Relaxed structures from a DFT study of Ta on Mo's site beside an adatom of H in free-standing monolayer 2H-MoTe2

They can include metastable forms and reference structures, such as a clean host or a free molecule. Learned potentials proposed many of the starting structures, and made any amorphous part.

A slab (HMo35TaTe72, charge +1, net moment 1 μB), relaxed in r2SCAN+rVV10:
109
Lattice="21.2375 0 0 -10.6187 18.3922 0 0 0 20" pbc="T T F"
Te 1.778 5.123 8.148
Te -5.288 17.362 8.141
Te 3.537 2.041 8.183
Te 7.084 2.042 8.156
Te 10.625 2.044 8.166
Te 14.16 2.038 8.192
Te -0.001 2.081 8.186
Te -1.77 5.12 8.172
Te 5.313 5.107 8.158
Te 8.85 5.106 8.162
Te 12.39 5.104 8.169
Te 15.93 5.102 8.185
Te -3.539 8.173 8.162
Te 0.005 8.172 8.165
Te 3.546 8.172 8.16
Te 7.084 8.173 8.155
Te 10.62 8.17 8.158
Te 14.158 8.17 8.16
Te -5.304 11.231 8.152
Te -1.766 11.237 8.158
Te 1.774 11.237 8.156
Te 5.313 11.235 8.169
Te 8.845 11.235 8.167
Te 12.389 11.237 8.165
Te -7.072 14.293 8.165
Te -3.535 14.301 8.161
Te 0.007 14.301 8.163
Te 3.54 14.298 8.178
Te 7.078 14.3 8.2
Te 10.614 14.304 8.188
Te -8.813 17.349 8.167
Te -1.766 17.369 8.163
Te 1.769 17.368 8.179
Te 8.804 17.356 8.212
Te 17.702 2.03 8.256
Te 5.307 17.369 8.252
Mo 10.613 0.002 9.965
Mo 14.123 0.005 10.002
Mo -1.763 3.119 10.001
Mo 1.788 3.125 9.975
Mo 5.323 3.066 9.957
Mo 8.852 3.058 9.957
Mo 12.386 3.065 9.975
Mo 15.906 3.074 10.003
Mo -3.534 6.144 9.972
Mo 0.015 6.127 9.964
Mo 3.539 6.126 9.957
Mo 7.078 6.135 9.954
Mo 10.619 6.13 9.957
Mo 14.155 6.136 9.965
Mo -5.309 9.194 9.956
Mo -1.769 9.196 9.956
Mo 1.776 9.2 9.954
Mo 5.316 9.187 9.957
Mo 8.851 9.188 9.958
Mo 12.389 9.19 9.955
Mo -7.062 12.248 9.956
Mo 3.535 12.248 9.965
Mo 7.077 12.246 9.976
Mo 10.615 12.247 9.966
Mo -3.539 12.253 9.953
Mo 0.005 12.255 9.956
Mo -8.831 15.296 9.974
Mo -5.302 15.335 9.956
Mo -1.763 15.32 9.956
Mo 1.766 15.32 9.972
Mo 5.293 15.292 10.003
Mo 8.849 15.3 10.007
Ta -10.612 18.379 10.003
Mo -7.016 18.368 9.965
Mo -3.545 18.39 9.955
Mo 7.068 18.379 10.095
Te 3.553 2.042 11.746
Te 8.847 5.108 11.749
Te 0.007 8.183 11.75
Te -3.535 14.297 11.748
Te 7.084 2.041 11.755
Te 10.608 2.044 11.763
Te 0.028 2.099 11.803
Te 14.13 2.055 11.797
Te 17.705 2.181 11.804
Te 1.787 5.138 11.781
Te 5.316 5.109 11.752
Te 12.381 5.118 11.761
Te 15.917 5.145 11.774
Te -1.757 5.163 11.785
Te -3.539 8.191 11.76
Te 3.544 8.173 11.75
Te 7.083 8.169 11.756
Te 10.621 8.17 11.754
Te 14.156 8.181 11.756
Te -5.3 11.232 11.757
Te -1.768 11.238 11.751
Te 1.764 11.229 11.759
Te 5.304 11.219 11.762
Te 8.852 11.219 11.764
Te 12.398 11.228 11.752
Te -7.056 14.284 11.758
Te -0.008 14.292 11.759
Te 3.508 14.264 11.781
Te 7.076 14.265 11.793
Te 10.646 14.269 11.776
Te -8.768 17.339 11.792
Te 5.173 17.294 11.808
Te -5.277 17.359 11.775
Te -1.777 17.365 11.751
Te 1.723 17.358 11.78
H 7.072 18.37 11.825
Te 8.942 17.279 11.859

A slab (HMo35TaTe72, charge +1, net moment 1 μB), relaxed in r2SCAN+rVV10:
109
Lattice="21.2375 0 0 -10.6187 18.3922 0 0 0 20" pbc="T T F"
Te 3.544 2.043 7.521
Te 7.086 2.044 7.509
Te 10.616 2.044 7.51
Te 14.158 2.042 7.536
Te 0.007 2.109 7.463
Te 17.687 2.064 7.507
Te -1.777 5.123 7.521
Te 1.782 5.122 7.517
Te 5.315 5.11 7.51
Te 8.852 5.109 7.511
Te 12.387 5.108 7.512
Te 15.92 5.118 7.508
Te -3.538 8.179 7.51
Te 0.003 8.18 7.508
Te 3.543 8.18 7.509
Te 7.081 8.168 7.512
Te 10.618 8.169 7.512
Te 14.16 8.174 7.515
Te -5.303 11.236 7.51
Te -1.764 11.242 7.513
Te 1.773 11.239 7.511
Te 5.307 11.228 7.508
Te 8.85 11.236 7.539
Te 12.395 11.224 7.511
Te -7.073 14.29 7.529
Te -3.532 14.301 7.507
Te 0.002 14.304 7.509
Te 3.551 14.309 7.541
Te 7.069 14.275 7.494
Te 10.633 14.278 7.509
Te -8.786 17.339 7.459
Te -5.292 17.371 7.518
Te -1.762 17.367 7.511
Te 1.762 17.37 7.509
Te 5.281 17.369 7.489
Te 8.834 17.358 7.619
Mo 7.097 0.003 9.308
Mo 10.622 0.001 9.309
Ta 0.166 0.088 9.309
Mo 17.552 0.057 9.325
Mo 1.773 3.076 9.311
Mo 5.318 3.066 9.309
Mo 8.849 3.068 9.308
Mo 12.376 3.067 9.311
Mo 15.942 3.089 9.317
Mo 19.46 3.073 9.314
Mo 0.004 6.143 9.308
Mo 3.552 6.144 9.308
Mo 7.082 6.125 9.309
Mo 10.621 6.129 9.31
Mo 14.155 6.131 9.31
Mo 17.683 6.139 9.31
Mo -5.303 9.198 9.309
Mo -1.766 9.197 9.308
Mo 1.771 9.195 9.308
Mo 5.313 9.194 9.31
Mo 8.849 9.179 9.313
Mo 12.386 9.188 9.312
Mo 3.546 12.242 9.312
Mo 14.161 12.237 9.312
Mo -3.536 12.261 9.308
Mo 0.008 12.264 9.308
Mo 7.049 12.26 9.319
Mo 10.649 12.256 9.32
Mo 8.833 15.168 9.328
Mo -5.291 15.321 9.31
Mo -1.767 15.322 9.308
Mo 1.757 15.337 9.311
Mo 5.352 15.35 9.317
Mo 12.383 15.319 9.317
Mo -7.07 18.385 9.313
Mo 3.532 18.364 9.317
Te 8.83 17.357 10.859
Te 3.547 2.046 11.1
Te 7.086 2.044 11.107
Te 10.613 2.044 11.108
Te 14.152 2.046 11.094
Te 17.687 2.083 11.128
Te -1.776 5.129 11.099
Te 1.783 5.126 11.101
Te 5.314 5.11 11.106
Te 8.852 5.108 11.106
Te 12.386 5.109 11.108
Te 15.919 5.127 11.115
Te -3.536 8.181 11.107
Te 0.002 8.18 11.108
Te 3.541 8.179 11.108
Te 7.079 8.165 11.109
Te 10.62 8.166 11.111
Te 14.162 8.174 11.105
Te -5.299 11.235 11.109
Te -1.764 11.241 11.103
Te 1.769 11.237 11.108
Te 5.299 11.221 11.119
Te 8.849 11.228 11.096
Te 12.402 11.217 11.118
Te -7.066 14.288 11.097
Te -3.53 14.3 11.11
Te -0.001 14.302 11.109
Te 3.544 14.305 11.087
Te 7.052 14.261 11.147
Te 10.649 14.268 11.134
Te -5.287 17.371 11.102
Te -1.763 17.367 11.106
Te 1.753 17.368 11.116
Te 5.261 17.363 11.15
Te 0.011 2.118 11.159
Te -8.777 17.34 11.167
H 8.729 17.314 12.541

A slab (HMo35TaTe72, charge +1, net moment 1 μB), relaxed in HSE06:
109
Lattice="21.0747 0 0 -10.5374 18.2512 0 0 0 20" pbc="T T F"
Te 10.544 2.032 8.148
Te 1.762 5.092 8.137
Te -3.516 8.117 8.149
Te 7.032 8.116 8.148
Te -5.266 11.148 8.149
Te 1.759 11.158 8.149
Te 0.005 14.196 8.149
Te -5.246 17.231 8.138
Te 3.513 2.028 8.195
Te 7.031 2.03 8.154
Te 14.049 2.033 8.159
Te 17.564 2.024 8.193
Te -0.002 2.068 8.208
Te -1.762 5.081 8.169
Te 5.273 5.074 8.154
Te 8.784 5.072 8.154
Te 12.296 5.073 8.151
Te 15.807 5.067 8.17
Te 0 8.11 8.164
Te 3.517 8.114 8.156
Te 10.541 8.112 8.151
Te 14.05 8.111 8.153
Te -1.754 11.154 8.152
Te 5.271 11.153 8.154
Te 8.785 11.15 8.159
Te 12.291 11.156 8.17
Te -7.019 14.184 8.169
Te -3.514 14.196 8.164
Te 3.517 14.198 8.159
Te 7.032 14.191 8.187
Te 10.536 14.199 8.194
Te -8.747 17.215 8.208
Te -1.752 17.24 8.156
Te 1.757 17.239 8.154
Te 5.268 17.246 8.187
Te 8.74 17.213 8.168
Mo 7.02 -0.002 9.945
Mo 10.54 0.007 9.94
Mo 8.789 3.037 9.94
Mo 12.293 3.048 9.944
Mo 3.508 6.08 9.945
Mo 7.024 6.093 9.94
Mo 10.541 6.086 9.94
Mo 14.046 6.088 9.945
Mo -5.268 9.126 9.943
Mo -1.763 9.128 9.942
Mo 1.761 9.135 9.941
Mo 5.276 9.124 9.94
Mo 8.786 9.122 9.944
Mo 12.295 9.12 9.945
Mo -3.514 12.16 9.942
Mo 0.004 12.169 9.939
Mo 3.512 12.167 9.944
Mo -1.746 15.209 9.941
Mo 1.756 15.209 9.944
Mo 14.031 0.012 9.954
Mo 17.556 0.001 9.995
Mo 15.796 3.035 9.964
Mo 1.778 3.129 9.972
Mo 5.289 3.054 9.951
Mo 19.284 3.084 9.983
Mo -3.511 6.106 9.951
Mo 0.016 6.076 9.954
Mo 7.026 12.145 9.954
Mo -7.005 12.157 9.951
Mo 10.527 12.163 9.964
Mo -5.268 15.227 9.954
Mo 5.258 15.203 9.962
Mo 8.779 15.204 9.995
Mo 12.313 15.159 9.984
Mo -6.938 18.227 9.972
Ta 10.49 18.223 10.033
Te 3.535 2.041 11.736
Te 7.042 2.031 11.735
Te 10.541 2.031 11.733
Te 14.03 2.036 11.747
Te 5.28 5.083 11.735
Te 8.785 5.072 11.725
Te 12.291 5.075 11.733
Te 15.799 5.082 11.735
Te -3.516 8.128 11.74
Te 0.001 8.124 11.727
Te 3.519 8.12 11.727
Te 7.03 8.112 11.733
Te 10.541 8.107 11.733
Te 14.05 8.112 11.734
Te -5.257 11.142 11.74
Te 5.26 11.141 11.736
Te 8.778 11.133 11.747
Te 12.301 11.141 11.735
Te -1.752 11.156 11.73
Te 1.755 11.157 11.733
Te -3.501 14.19 11.727
Te 0.002 14.193 11.733
Te 3.499 14.187 11.742
Te -1.746 17.238 11.727
Te 1.741 17.236 11.736
Te 17.54 2.047 11.772
Te 0.006 2.178 11.779
Te -1.769 5.117 11.757
Te 1.775 5.124 11.776
Te -6.99 14.16 11.757
Te 6.999 14.15 11.753
Te 10.543 14.167 11.772
Te -8.648 17.168 11.779
Te -5.212 17.227 11.776
Te 5.217 17.237 11.753
Te 8.596 17.13 11.856
H 10.326 18.129 11.863

A slab (HMo35TaTe72, charge +1, net moment 1 μB), relaxed in HSE06:
109
Lattice="21.0747 0 0 -10.5374 18.2512 0 0 0 20" pbc="T T F"
Te 1.762 5.101 8.137
Te -5.238 17.227 8.128
Te 3.512 2.031 8.202
Te 7.032 2.029 8.16
Te 10.544 2.032 8.172
Te 14.048 2.026 8.198
Te -0.005 2.081 8.199
Te -1.759 5.088 8.179
Te 5.271 5.077 8.163
Te 8.781 5.071 8.17
Te 12.293 5.068 8.175
Te 15.805 5.066 8.194
Te -3.516 8.114 8.168
Te 0.001 8.113 8.174
Te 3.518 8.114 8.171
Te 7.028 8.115 8.162
Te 10.537 8.111 8.165
Te 14.048 8.11 8.167
Te -5.265 11.146 8.159
Te -1.754 11.154 8.165
Te 1.758 11.155 8.165
Te 5.27 11.153 8.178
Te 8.776 11.151 8.176
Te 12.292 11.153 8.174
Te -7.018 14.184 8.171
Te -3.511 14.193 8.17
Te 0.006 14.195 8.171
Te 3.513 14.192 8.188
Te 7.022 14.192 8.212
Te 10.528 14.194 8.193
Te -8.74 17.212 8.182
Te -1.754 17.24 8.172
Te 1.753 17.238 8.186
Te 8.721 17.216 8.203
Te 17.561 2.014 8.263
Te 5.263 17.24 8.262
Mo 10.531 0.007 9.964
Mo 14.01 0.01 10.003
Mo 8.782 3.035 9.956
Mo 12.289 3.046 9.975
Mo -1.764 3.105 10.001
Mo 1.773 3.145 9.973
Mo 5.294 3.055 9.955
Mo 15.782 3.051 10.004
Mo -3.506 6.103 9.972
Mo 0.02 6.079 9.964
Mo 3.503 6.076 9.956
Mo 7.019 6.093 9.954
Mo 10.536 6.086 9.957
Mo 14.043 6.093 9.965
Mo -5.27 9.127 9.956
Mo -1.762 9.128 9.956
Mo 1.76 9.132 9.955
Mo 5.277 9.122 9.958
Mo 8.781 9.12 9.958
Mo 12.293 9.121 9.955
Mo -7.007 12.158 9.956
Mo -3.515 12.16 9.952
Mo 0.003 12.165 9.956
Mo 3.505 12.157 9.967
Mo 7.022 12.152 9.979
Mo 10.531 12.158 9.967
Mo -5.265 15.231 9.955
Mo -1.752 15.206 9.955
Mo 1.751 15.206 9.973
Mo 5.25 15.181 10.006
Mo 8.784 15.188 10.009
Mo 12.308 15.166 9.973
Mo -6.928 18.21 9.962
Mo -3.527 18.249 9.953
Ta 10.515 18.229 10.002
Mo 7.016 18.239 10.096
Te 3.528 2.031 11.723
Te 7.031 2.028 11.747
Te 5.274 5.077 11.746
Te 8.777 5.072 11.739
Te 0.003 8.124 11.741
Te 3.517 8.113 11.74
Te 10.538 8.11 11.746
Te 14.046 8.122 11.749
Te -5.262 11.148 11.75
Te 12.303 11.144 11.743
Te -1.757 11.155 11.743
Te -3.511 14.19 11.737
Te -1.766 17.237 11.741
Te 10.526 2.033 11.755
Te 14.017 2.044 11.79
Te 0.024 2.099 11.788
Te 17.562 2.165 11.797
Te -1.746 5.131 11.778
Te 1.772 5.115 11.79
Te 12.284 5.082 11.754
Te 15.793 5.11 11.765
Te -3.515 8.132 11.754
Te 7.028 8.11 11.75
Te 1.748 11.146 11.753
Te 5.261 11.136 11.756
Te 8.784 11.134 11.758
Te -7 14.175 11.751
Te -0.011 14.186 11.752
Te 3.479 14.158 11.776
Te 7.021 14.157 11.786
Te 10.563 14.158 11.772
Te -8.693 17.202 11.773
Te -5.227 17.224 11.783
Te 1.707 17.229 11.773
Te 5.129 17.167 11.8
H 7.028 18.212 11.826
Te 8.867 17.137 11.872

A slab (HMo35TaTe72), relaxed in HSE06:
109
Lattice="21.0747 0 0 -10.5374 18.2512 0 0 0 20" pbc="T T F"
Te 3.51 2.029 8.183
Te 7.027 2.03 8.17
Te 10.54 2.029 8.182
Te 14.053 2.023 8.203
Te -0.002 2.075 8.18
Te -1.756 5.085 8.182
Te 1.763 5.08 8.177
Te 5.27 5.072 8.169
Te 8.781 5.071 8.169
Te 12.294 5.066 8.181
Te 15.807 5.063 8.194
Te -3.511 8.111 8.176
Te 0.004 8.116 8.17
Te 3.516 8.116 8.166
Te 7.025 8.112 8.17
Te 10.536 8.112 8.172
Te 14.05 8.11 8.171
Te -5.264 11.151 8.169
Te -1.753 11.154 8.167
Te 1.757 11.152 8.169
Te 5.269 11.152 8.18
Te 8.777 11.155 8.18
Te 12.293 11.153 8.173
Te -7.017 14.187 8.173
Te -3.508 14.194 8.169
Te 0.004 14.195 8.178
Te 3.511 14.189 8.189
Te 7.018 14.19 8.204
Te 10.534 14.201 8.204
Te -8.741 17.214 8.162
Te -5.256 17.237 8.17
Te -1.753 17.236 8.167
Te 1.753 17.236 8.189
Te 8.734 17.221 8.234
Te 17.57 2.013 8.268
Te 5.262 17.234 8.257
Ta 0.031 0.004 10.001
Mo 3.548 0 9.965
Mo 7.038 -0.002 9.956
Mo 14.013 0.002 10.003
Mo 5.275 3.047 9.958
Mo 8.78 3.046 9.959
Mo 12.293 3.042 9.977
Mo -1.744 3.098 10
Mo 1.774 3.071 9.975
Mo 15.786 3.054 10.004
Mo -3.51 6.095 9.973
Mo 0.005 6.1 9.965
Mo 3.52 6.098 9.958
Mo 7.027 6.085 9.957
Mo 10.534 6.084 9.96
Mo 14.046 6.091 9.967
Mo -5.268 9.126 9.959
Mo -1.752 9.131 9.958
Mo 1.76 9.128 9.957
Mo 5.267 9.123 9.96
Mo 8.779 9.123 9.96
Mo 12.295 9.124 9.958
Mo -7.016 12.159 9.959
Mo -3.507 12.165 9.956
Mo 0.001 12.163 9.959
Mo 3.505 12.157 9.968
Mo 7.018 12.158 9.979
Mo 10.539 12.154 9.968
Mo -8.754 15.185 9.974
Mo -5.258 15.205 9.958
Mo -1.754 15.21 9.958
Mo 1.754 15.205 9.974
Mo 5.25 15.175 10.004
Mo 8.766 15.169 10.008
Mo -0.01 18.247 9.966
Mo 6.996 18.235 10.095
Te 3.525 2.03 11.747
Te 7.026 2.029 11.744
Te 5.272 5.073 11.745
Te 8.778 5.072 11.746
Te 0.006 8.126 11.749
Te 3.514 8.115 11.749
Te 7.024 8.108 11.746
Te 10.537 8.112 11.745
Te 14.048 8.121 11.749
Te 12.303 11.145 11.749
Te -5.261 11.152 11.746
Te -1.756 11.155 11.747
Te -3.508 14.191 11.745
Te -0.011 14.187 11.75
Te -5.246 17.234 11.749
Te 10.523 2.03 11.751
Te 14.024 2.039 11.788
Te 0.026 2.092 11.807
Te 17.574 2.161 11.789
Te -1.743 5.125 11.776
Te 1.772 5.093 11.753
Te 12.285 5.08 11.753
Te 15.795 5.106 11.768
Te -3.511 8.128 11.75
Te 1.748 11.144 11.751
Te 5.261 11.137 11.756
Te 8.784 11.14 11.756
Te -7.002 14.179 11.754
Te 3.48 14.156 11.775
Te 7.015 14.156 11.792
Te 10.567 14.166 11.763
Te 8.876 17.145 11.838
Te -8.697 17.205 11.797
Te -1.764 17.234 11.751
Te 1.708 17.227 11.773
Te 5.127 17.158 11.801
H 7.027 18.202 11.823

A slab (HMo35TaTe72, charge +2), relaxed in HSE06:
109
Lattice="21.0747 0 0 -10.5374 18.2512 0 0 0 20" pbc="T T F"
Te 10.544 2.03 8.147
Te 1.76 5.094 8.134
Te -3.519 8.118 8.148
Te 7.031 8.116 8.148
Te -5.266 11.144 8.148
Te 1.758 11.16 8.149
Te 0.007 14.193 8.148
Te -5.245 17.228 8.135
Te 3.505 2.023 8.188
Te 7.027 2.03 8.154
Te 14.043 2.032 8.16
Te 17.559 2.026 8.19
Te -0.002 2.069 8.21
Te -1.768 5.08 8.17
Te 5.271 5.07 8.154
Te 8.782 5.07 8.156
Te 12.293 5.073 8.152
Te 15.803 5.065 8.172
Te -0.001 8.11 8.165
Te 3.514 8.113 8.158
Te 10.54 8.109 8.152
Te 14.046 8.109 8.155
Te 8.782 11.146 8.161
Te -1.757 11.153 8.155
Te 5.269 11.151 8.156
Te 12.288 11.153 8.172
Te -7.021 14.18 8.173
Te -3.513 14.194 8.164
Te 3.512 14.195 8.159
Te 7.031 14.19 8.193
Te 10.535 14.194 8.189
Te -8.746 17.214 8.209
Te -1.754 17.238 8.158
Te 1.755 17.238 8.157
Te 5.266 17.245 8.191
Te 8.742 17.215 8.17
Mo 7.013 0 9.946
Mo 10.537 0.008 9.943
Mo 8.789 3.032 9.942
Mo 12.289 3.049 9.948
Mo 3.506 6.073 9.946
Mo 7.02 6.095 9.942
Mo 10.538 6.084 9.944
Mo 14.043 6.085 9.949
Mo -1.766 9.124 9.945
Mo 1.759 9.14 9.943
Mo 5.275 9.121 9.943
Mo 8.787 9.117 9.948
Mo 12.291 9.119 9.949
Mo 15.804 9.124 9.946
Mo -3.519 12.16 9.945
Mo 0.002 12.168 9.943
Mo 3.511 12.165 9.948
Mo -1.742 15.203 9.943
Mo 1.753 15.208 9.948
Mo 14.029 0.013 9.958
Mo 17.56 0.006 9.997
Mo 5.275 3.045 9.951
Mo 15.792 3.03 9.967
Mo 1.78 3.131 9.972
Mo 19.28 3.078 9.985
Mo -3.516 6.11 9.954
Mo 0.015 6.072 9.955
Mo -7.004 12.149 9.954
Mo 7.025 12.142 9.958
Mo 10.521 12.162 9.967
Mo -5.268 15.227 9.955
Mo 5.25 15.2 9.966
Mo 8.789 15.205 9.998
Mo 12.302 15.159 9.985
Mo -6.936 18.226 9.973
Ta 10.491 18.223 10.039
Te 3.528 2.037 11.743
Te 7.037 2.031 11.737
Te 10.539 2.03 11.74
Te 5.277 5.078 11.736
Te 8.781 5.07 11.727
Te 12.288 5.075 11.74
Te 15.796 5.08 11.739
Te -3.519 8.128 11.747
Te 0 8.123 11.73
Te 3.515 8.117 11.728
Te 7.028 8.112 11.74
Te 10.539 8.104 11.741
Te 14.047 8.11 11.74
Te -5.257 11.139 11.747
Te 5.259 11.139 11.742
Te 12.298 11.139 11.74
Te -1.755 11.154 11.733
Te 1.753 11.158 11.74
Te -3.501 14.189 11.731
Te 0.002 14.19 11.741
Te -1.75 17.236 11.728
Te 1.739 17.235 11.741
Te 14.025 2.035 11.754
Te 17.537 2.048 11.778
Te 0.007 2.184 11.781
Te -1.773 5.117 11.758
Te 1.774 5.126 11.78
Te 8.775 11.129 11.753
Te -6.992 14.157 11.756
Te 3.494 14.185 11.75
Te 6.999 14.151 11.753
Te 10.543 14.163 11.78
Te -8.642 17.166 11.782
Te -5.21 17.224 11.78
Te 5.217 17.237 11.755
Te 8.604 17.135 11.856
H 10.355 18.148 11.866

A slab (HMo35TaTe72, charge -1, net moment 1 μB), relaxed in r2SCAN+rVV10:
109
Lattice="21.2375 0 0 -10.6187 18.3922 0 0 0 20" pbc="T T F"
Te 10.616 2.042 8.161
Te 14.163 2.041 8.166
Te 17.715 2.031 8.197
Te 0.017 2.065 8.196
Te 3.542 2.086 8.163
Te 7.07 2.056 8.176
Te -1.77 5.111 8.173
Te 1.774 5.12 8.185
Te 5.31 5.123 8.168
Te 8.847 5.112 8.162
Te 12.389 5.107 8.161
Te 15.931 5.103 8.165
Te -3.541 8.174 8.159
Te -0.001 8.175 8.162
Te 3.535 8.181 8.158
Te 7.07 8.176 8.16
Te 10.613 8.172 8.16
Te 14.155 8.176 8.163
Te -5.311 11.241 8.163
Te -1.77 11.237 8.163
Te 1.767 11.238 8.159
Te 5.298 11.235 8.157
Te 8.833 11.227 8.17
Te 12.371 11.241 8.177
Te -7.079 14.305 8.207
Te -3.525 14.296 8.152
Te 0.002 14.301 8.16
Te 3.535 14.3 8.162
Te 7.066 14.291 8.184
Te 10.572 14.274 8.155
Te -8.774 17.324 8.249
Te 8.836 17.339 8.198
Te -5.301 17.372 8.194
Te -1.771 17.366 8.167
Te 1.768 17.367 8.16
Te 5.305 17.365 8.172
Mo 7.103 0.013 9.966
Mo 3.625 0.12 10.001
Mo -1.769 3.095 9.986
Mo 1.801 3.095 9.993
Mo 5.301 3.097 9.975
Mo 8.853 3.073 9.957
Mo 12.387 3.062 9.953
Mo 15.927 3.065 9.966
Mo -3.544 6.138 9.959
Mo -0.006 6.148 9.966
Mo 7.08 6.141 9.957
Mo 10.618 6.13 9.953
Mo 14.159 6.13 9.953
Mo 3.548 6.157 9.964
Mo -5.306 9.195 9.953
Mo -1.769 9.194 9.954
Mo 1.767 9.198 9.956
Mo 5.299 9.2 9.956
Mo 8.838 9.183 9.957
Mo 12.379 9.188 9.957
Mo 7.054 12.237 9.964
Mo 14.16 12.23 9.965
Mo -3.531 12.264 9.958
Mo 0.004 12.258 9.953
Mo 3.533 12.256 9.956
Mo 10.583 12.252 9.975
Mo 12.3 15.19 10.001
Mo -5.243 15.302 9.974
Mo -1.765 15.309 9.958
Mo 1.768 15.322 9.955
Mo 5.288 15.32 9.967
Mo 8.835 15.276 9.993
Ta -10.609 18.386 10.033
Mo 0.004 18.39 9.954
Mo 3.531 18.387 9.959
Mo 7.05 18.372 9.986
Te 10.619 2.042 11.747
Te 8.851 5.113 11.748
Te 12.389 5.107 11.744
Te -3.543 8.18 11.75
Te 14.157 8.174 11.744
Te -1.766 11.236 11.747
Te -1.757 17.364 11.749
Te 1.762 17.366 11.75
Te 14.152 2.042 11.751
Te 17.692 2.044 11.763
Te 3.563 2.108 11.821
Te 7.087 2.059 11.753
Te 0.007 2.168 11.807
Te -1.783 5.142 11.767
Te 5.318 5.137 11.761
Te 15.924 5.112 11.752
Te 1.78 5.153 11.764
Te -0.003 8.188 11.756
Te 3.536 8.191 11.758
Te 7.07 8.176 11.752
Te 10.614 8.168 11.75
Te -5.302 11.23 11.753
Te 1.765 11.239 11.75
Te 5.29 11.229 11.759
Te 8.824 11.213 11.759
Te 12.377 11.226 11.753
Te 10.563 14.245 11.829
Te -7.052 14.265 11.755
Te -3.508 14.286 11.776
Te 0.005 14.298 11.75
Te 3.524 14.295 11.755
Te 7.041 14.269 11.764
Te -8.633 17.241 11.777
Te 8.745 17.298 11.805
Te -5.253 17.368 11.767
Te 5.272 17.36 11.768
H -10.36 18.261 11.848

A slab (HMo35TaTe72, charge -1, net moment 1 μB), relaxed in r2SCAN+rVV10:
109
Lattice="21.2375 0 0 -10.6187 18.3922 0 0 0 20" pbc="T T F"
Te 3.532 2.04 8.183
Te 7.08 2.042 8.163
Te 10.623 2.041 8.176
Te 14.165 2.043 8.198
Te 0 2.081 8.177
Te -1.767 5.129 8.18
Te 1.775 5.119 8.172
Te 5.31 5.108 8.163
Te 8.85 5.107 8.162
Te 12.393 5.105 8.179
Te 15.933 5.11 8.186
Te -3.536 8.179 8.169
Te 0.005 8.182 8.161
Te 3.544 8.177 8.16
Te 7.081 8.173 8.163
Te 10.619 8.173 8.165
Te 14.162 8.176 8.164
Te -5.302 11.238 8.159
Te -1.766 11.24 8.157
Te 1.77 11.239 8.16
Te 5.311 11.239 8.176
Te 8.85 11.24 8.177
Te 12.394 11.238 8.166
Te -7.068 14.295 8.167
Te -3.533 14.302 8.159
Te 0.003 14.302 8.169
Te 3.538 14.299 8.182
Te 7.075 14.295 8.197
Te 10.622 14.306 8.2
Te -8.816 17.348 8.165
Te -5.296 17.365 8.161
Te -1.765 17.367 8.159
Te 1.769 17.367 8.186
Te 17.708 2.029 8.29
Te 5.314 17.372 8.282
Te 8.805 17.355 8.259
Ta 0.047 0.014 10.011
Mo 14.101 0.016 10.009
Mo -1.732 3.138 10.007
Mo 1.78 3.096 9.977
Mo 5.317 3.067 9.958
Mo 8.848 3.066 9.958
Mo 12.387 3.063 9.977
Mo 15.892 3.103 10.01
Mo 3.546 6.143 9.958
Mo 7.082 6.13 9.955
Mo 10.614 6.13 9.959
Mo 14.162 6.146 9.967
Mo -3.538 6.152 9.975
Mo 0.009 6.158 9.966
Mo -5.305 9.203 9.957
Mo -1.764 9.206 9.956
Mo 1.774 9.2 9.954
Mo 5.31 9.19 9.958
Mo 8.849 9.19 9.959
Mo 12.393 9.194 9.956
Mo 7.076 12.25 9.979
Mo 10.632 12.244 9.969
Mo -7.063 12.252 9.958
Mo -3.532 12.259 9.953
Mo -0.002 12.255 9.956
Mo 3.526 12.25 9.966
Mo -8.813 15.298 9.977
Mo -5.294 15.319 9.957
Mo -1.769 15.324 9.956
Mo 1.761 15.314 9.974
Mo 5.293 15.261 10.009
Mo 8.839 15.256 10.015
Mo -7.04 18.378 9.967
Mo -3.528 18.385 9.955
Mo -0.012 18.383 9.966
Mo 7.066 18.384 10.135
Te 3.55 2.042 11.749
Te 7.08 2.04 11.748
Te 5.313 5.109 11.749
Te 10.621 8.173 11.749
Te 10.605 2.042 11.756
Te 0.032 2.101 11.823
Te 14.133 2.061 11.8
Te 17.711 2.199 11.798
Te 1.785 5.135 11.76
Te 8.846 5.108 11.751
Te 12.383 5.12 11.754
Te -1.752 5.176 11.785
Te 15.918 5.16 11.781
Te -3.536 8.199 11.756
Te 0.008 8.195 11.755
Te 3.542 8.177 11.752
Te 7.08 8.168 11.75
Te 14.16 8.188 11.754
Te -5.298 11.24 11.753
Te -1.769 11.242 11.752
Te 1.76 11.23 11.755
Te 5.301 11.222 11.757
Te 8.856 11.223 11.759
Te 12.405 11.228 11.754
Te -7.048 14.285 11.761
Te -3.532 14.298 11.75
Te -0.015 14.292 11.755
Te 3.502 14.261 11.783
Te 7.071 14.257 11.806
Te 10.659 14.267 11.775
Te -8.765 17.336 11.803
Te 5.168 17.286 11.803
Te 8.96 17.271 11.843
Te -5.283 17.361 11.756
Te -1.778 17.362 11.756
Te 1.719 17.354 11.78
H 7.095 18.375 11.831
